TaNi6Tl (P4/mmm)

This crystal was derived from TaNi6In (P4/mmm; itself a constructed crystal) by replacing In by Tl.

Method
r2SCAN: meta-GGA DFT, gave the structure
HSE06: hybrid DFT, relaxed for itself
PBEsol: plane-wave DFT, relaxed for itself

Computing times, on virtual CPUs of a shared AMD EPYC server
Method | k-points | One run
r2SCAN | 11×11×5 | 50 s on 1 CPU
PBEsol | 11×11×5 | 36 s on 1 CPU
r2SCAN+rVV10 | 11×11×5 | 26 s on 1 CPU
HSE06 | 9×9×4 | 37 s on 6 CPUs
HISS | 9×9×4 | 34 s on 6 CPUs
One run is the wall time to compute the 8-atom cell from scratch, at fixed geometry with those k-points, plus any analysis of its bands, orbitals and charges, which differs between methods.

The properties listed below are for a state with no moment on Ni. HSE06 tends to make a metal's bands too wide and its moments too large, so a GGA is often nearer to measurement. The density of states is a broadened average over interpolated bands, and can be 20% or more from the value at the Fermi level itself.

Structure
data_TaNi6Tl
_symmetry_space_group_name_H-M 'P4/mmm'
_symmetry_Int_Tables_number 123
_cell_length_a 3.681
_cell_length_b 3.681
_cell_length_c 7.396
_cell_angle_alpha 90
_cell_angle_beta 90
_cell_angle_gamma 90
loop_
_atom_site_label
_atom_site_fract_x
_atom_site_fract_y
_atom_site_fract_z
Ni1 0.5 0.5 0
Ni2 0.5 0.5 0.5
Ni3 0 0.5 0.2361
Tl1 0 0 0.5
Ta1 0 0 0

Properties
Formation energy (eV/atom): r2SCAN gives −0.092, HSE06 gives −0.093, PBEsol gives −0.155
Volume per atom (Å³): r2SCAN gives 12.52, HSE06 gives 12.49, PBEsol gives 12.39
Bulk modulus (GPa): PBEsol gives 202
Density of states at E_F (states/eV per atom): r2SCAN gives 0.20, HSE06 gives 0.12, PBEsol gives 0.20
Shear modulus (GPa): PBEsol gives 94
Debye temperature from elasticity (K): PBEsol gives 397

It has no band gap in r2SCAN, and the states at the Fermi level are mainly Ni d. It has none in HSE06 or HISS either.

Stability
At 0 K, r2SCAN finds no imaginary vibration at the zone centre.